Relaxed structures: Sc6C

In Sc6C, every Sc atom was replaced by Ti or Zr. Each began in the structure of Sc6C, and the atoms and the lattice relaxed within its symmetry.

Sc6C (P-31m), relaxed in MS2 (VASP):
{"group": "P-31m", "cell": {"a": 5.732, "c": 5.438}, "sites": [["C", "1a", 0, 0, 0], ["Sc", "6k", 0, 0.3237, 0.2418]]}

Sc6C (P-31m), relaxed in MS0 (VASP):
{"group": "P-31m", "cell": {"a": 5.774, "c": 5.471}, "sites": [["C", "1a", 0, 0, 0], ["Sc", "6k", 0, 0.3215, 0.2416]]}

Sc6C (P-31m), relaxed in HISS (our DFT code):
{"group": "P-31m", "cell": {"a": 5.775, "c": 5.474}, "sites": [["C", "1a", 0, 0, 0], ["Sc", "6k", 0, 0.3188, 0.2372]]}

Ti6C (P-31m), relaxed in MS2 (VASP):
{"group": "P-31m", "cell": {"a": 5.127, "c": 4.829}, "sites": [["C", "1a", 0, 0, 0], ["Ti", "6k", 0, 0.3295, 0.2623]]}

Ti6C (P-31m), relaxed in MS0 (VASP):
{"group": "P-31m", "cell": {"a": 5.148, "c": 4.845}, "sites": [["C", "1a", 0, 0, 0], ["Ti", "6k", 0, 0.3291, 0.2624]]}

Ti6C (P-31m), relaxed in HISS (our DFT code):
{"group": "P-31m", "cell": {"a": 5.113, "c": 4.79}, "sites": [["C", "1a", 0, 0, 0], ["Ti", "6k", 0, 0.3275, 0.2628]]}

Zr6C (P-31m), relaxed in MS2 (VASP):
{"group": "P-31m", "cell": {"a": 5.682, "c": 5.247}, "sites": [["C", "1a", 0, 0, 0], ["Zr", "6k", 0, 0.3255, 0.2525]]}

Zr6C (P-31m), relaxed in MS0 (VASP):
{"group": "P-31m", "cell": {"a": 5.703, "c": 5.255}, "sites": [["C", "1a", 0, 0, 0], ["Zr", "6k", 0, 0.3251, 0.2522]]}

Zr6C (P-31m), relaxed in HISS (our DFT code):
{"group": "P-31m", "cell": {"a": 5.722, "c": 5.261}, "sites": [["C", "1a", 0, 0, 0], ["Zr", "6k", 0, 0.3237, 0.249]]}

Ti6C (P-31m), held on the lattice of Sc6C, relaxed in r2SCAN (our DFT code):
{"group": "P-31m", "cell": {"a": 5.759, "c": 5.449}, "sites": [["C", "1a", 0, 0, 0], ["Ti", "6k", 0, 0.3126, 0.2117]]}

Ti6C (P-31m), held on the lattice of Sc6C, relaxed in PBEsol (our DFT code):
{"group": "P-31m", "cell": {"a": 5.678, "c": 5.351}, "sites": [["C", "1a", 0, 0, 0], ["Ti", "6k", 0, 0.3114, 0.2183]]}

Ti6C (P-31m), held on the lattice of Sc6C, relaxed in MS2 (VASP):
{"group": "P-31m", "cell": {"a": 5.732, "c": 5.439}, "sites": [["C", "1a", 0, 0, 0], ["Ti", "6k", 0, 0.3167, 0.2125]]}

Ti6C (P-31m), held on the lattice of Sc6C, relaxed in MS0 (VASP):
{"group": "P-31m", "cell": {"a": 5.774, "c": 5.471}, "sites": [["C", "1a", 0, 0, 0], ["Ti", "6k", 0, 0.315, 0.2129]]}

Ti6C (P-31m), held on the lattice of Sc6C, relaxed in HSE06 (our DFT code):
{"group": "P-31m", "cell": {"a": 5.759, "c": 5.456}, "sites": [["C", "1a", 0, 0, 0], ["Ti", "6k", 0, 0.3137, 0.205]]}

Ti6C (P-31m), held on the lattice of Sc6C, relaxed in HISS (our DFT code):
{"group": "P-31m", "cell": {"a": 5.776, "c": 5.472}, "sites": [["C", "1a", 0, 0, 0], ["Ti", "6k", 0, 0.314, 0.2017]]}
